Relaxed structures: P63/mmc Ru(0001) on P-3m1 CaZn2P2(0001)

9 cells of Ru(0001) on 4 of CaZn2P2(0001), with [1-210] along [11-20]; the film is strained by −1.1% and −1.1% in the plane and +0.7% along its normal. The learned potential PET-MAD placed the film on the substrate, for up to three pairs of terminations. DFT then relaxed up to 6 Å on each side of the interface, with the rest of the substrate held and the rest of the film rigid, and the same atoms of each slab alone.

The interface (Ca16P32Ru54Zn32), relaxed in r2SCAN+rVV10:
134
Lattice="8.0074 0 0 -4.0037 6.9347 0 0 0 51.2" pbc="T T F"
Zn 2 1.157 6.797
Zn 6.004 1.157 6.797
Zn -0.002 4.624 6.797
Zn 4.002 4.624 6.797
P -0.003 2.312 7.153
P 4.001 2.312 7.153
P -2.005 5.779 7.153
P 1.999 5.779 7.153
Ca 4.003 0 9.065
Ca 8.007 0 9.065
Ca 2.001 3.467 9.065
Ca 6.005 3.467 9.065
P 2.002 1.155 10.836
P 6.005 1.155 10.836
P 0 4.622 10.836
P 4.003 4.622 10.836
Zn 0 2.312 11.532
Zn 4.004 2.312 11.532
Zn -2.002 5.779 11.532
Zn 2.002 5.779 11.532
Zn 2.002 1.156 13.34
Zn 6.006 1.156 13.34
Zn 0 4.623 13.34
Zn 4.004 4.623 13.34
P 0 2.312 14.045
P 4.004 2.312 14.045
P -2.002 5.779 14.045
P 2.002 5.779 14.045
Ca 0 0 15.831
Ca 4.004 0 15.831
Ca -2.002 3.467 15.831
Ca 2.002 3.467 15.831
P 2.002 1.156 17.618
P 6.006 1.156 17.618
P 0 4.623 17.618
P 4.004 4.623 17.618
Zn 0 2.312 18.322
Zn 4.004 2.312 18.322
Zn -2.002 5.779 18.322
Zn 2.002 5.779 18.322
Zn 2.002 1.156 20.13
Zn 6.006 1.156 20.13
Zn 0 4.623 20.13
Zn 4.004 4.623 20.13
P 0 2.312 20.835
P 4.004 2.312 20.835
P -2.002 5.779 20.835
P 2.002 5.779 20.835
Ca 0 0 22.621
Ca 4.004 0 22.621
Ca -2.002 3.467 22.621
Ca 2.002 3.467 22.621
P 2.002 1.156 24.408
P 6.006 1.156 24.408
P 0 4.623 24.408
P 4.004 4.623 24.408
Zn 0 2.312 25.113
Zn 4.004 2.312 25.113
Zn -2.002 5.779 25.113
Zn 2.002 5.779 25.113
Zn 2.002 1.156 26.92
Zn 6.006 1.156 26.92
Zn 0 4.623 26.92
Zn 4.004 4.623 26.92
P 0.005 2.317 27.619
P 4.008 2.309 27.634
P -1.991 5.772 27.615
P 1.999 5.771 27.619
Ca -3.997 6.929 29.341
Ca -1.992 3.474 29.414
Ca 2.003 3.465 29.416
Ca -0.002 6.921 29.413
P 2.034 1.161 31.214
P 5.993 1.16 31.172
P 4.013 4.59 31.213
Zn -2.116 5.842 31.632
Zn 0.003 2.153 31.658
Zn 4.012 2.305 31.695
Zn 2.138 5.852 31.658
P 0.009 4.614 31.846
Ru 1.367 0.787 33.701
Ru 6.629 0.791 33.676
Ru 4.002 5.35 33.701
Ru 3.986 0.775 33.852
Ru -0.008 3.128 33.912
Ru 2.653 3.087 33.859
Ru 5.322 3.088 33.853
Ru -1.305 5.372 33.906
Ru 1.287 5.37 33.911
Ru 7.996 0.002 35.799
Ru 2.645 0.01 35.896
Ru 5.343 0.012 35.895
Ru 1.33 2.3 35.905
Ru 3.994 2.312 35.898
Ru 6.661 2.295 35.896
Ru 2.672 4.625 35.905
Ru 5.314 4.633 35.896
Ru -0.008 4.623 35.989
Ru 1.302 0.774 38.023
Ru 3.977 0.779 38.038
Ru 6.655 0.776 38.025
Ru -0.029 3.08 38.036
Ru 2.642 3.093 38.044
Ru 5.313 3.093 38.038
Ru -1.374 5.411 38.033
Ru 1.318 5.412 38.036
Ru 3.98 5.413 38.023
Ru -1.329 2.303 40.204
Ru 1.34 2.303 40.204
Ru 4.009 2.303 40.204
Ru -2.664 4.615 40.204
Ru 0.006 4.615 40.204
Ru 2.675 4.615 40.204
Ru -3.998 6.926 40.204
Ru -1.329 6.926 40.204
Ru 1.34 6.926 40.204
Ru 1.339 0.764 42.364
Ru 4.008 0.764 42.364
Ru 6.678 0.764 42.364
Ru 0.005 3.075 42.364
Ru 2.674 3.075 42.364
Ru 5.343 3.075 42.364
Ru -1.33 5.387 42.364
Ru 1.339 5.387 42.364
Ru 4.008 5.387 42.364
Ru -1.328 2.305 44.429
Ru 1.341 2.305 44.429
Ru 4.01 2.305 44.429
Ru -2.662 4.616 44.429
Ru 0.007 4.616 44.429
Ru 2.676 4.616 44.429
Ru -3.997 6.928 44.429
Ru -1.328 6.928 44.429
Ru 1.341 6.928 44.429

The strained slab of P63/mmc Ru(0001) alone (Ru54), relaxed in r2SCAN+rVV10:
54
Lattice="8.0074 0 0 -4.0037 6.9347 0 0 0 24" pbc="T T F"
Ru 1.322 0.773 6.695
Ru 3.991 0.773 6.695
Ru 6.66 0.773 6.695
Ru -0.013 3.084 6.695
Ru 2.656 3.084 6.695
Ru 5.326 3.084 6.695
Ru -1.347 5.396 6.695
Ru 1.322 5.396 6.695
Ru 3.991 5.396 6.695
Ru 2.66 0.001 8.76
Ru 5.329 0.001 8.76
Ru 7.998 0.001 8.76
Ru 1.325 2.312 8.76
Ru 3.994 2.312 8.76
Ru 6.664 2.312 8.76
Ru -0.009 4.624 8.76
Ru 2.66 4.624 8.76
Ru 5.329 4.624 8.76
Ru 1.312 0.778 10.893
Ru 3.981 0.778 10.893
Ru 6.651 0.778 10.893
Ru -0.022 3.09 10.893
Ru 2.647 3.09 10.893
Ru 5.316 3.09 10.893
Ru -1.357 5.402 10.893
Ru 1.312 5.402 10.893
Ru 3.981 5.402 10.893
Ru 1.334 2.307 13.064
Ru 4.003 2.307 13.064
Ru 6.672 2.307 13.064
Ru -0.001 4.619 13.064
Ru 2.668 4.619 13.064
Ru 5.338 4.619 13.064
Ru -1.335 6.93 13.064
Ru 1.334 6.93 13.064
Ru 4.003 6.93 13.064
Ru 1.333 0.767 15.225
Ru 4.002 0.767 15.225
Ru 6.671 0.767 15.225
Ru -0.002 3.079 15.225
Ru 2.668 3.079 15.225
Ru 5.337 3.079 15.225
Ru -1.336 5.391 15.225
Ru 1.333 5.391 15.225
Ru 4.002 5.391 15.225
Ru 1.335 2.308 17.289
Ru 4.004 2.308 17.289
Ru 6.673 2.308 17.289
Ru 0 4.62 17.289
Ru 2.67 4.62 17.289
Ru 5.339 4.62 17.289
Ru -1.334 6.931 17.289
Ru 1.335 6.931 17.289
Ru 4.004 6.931 17.289
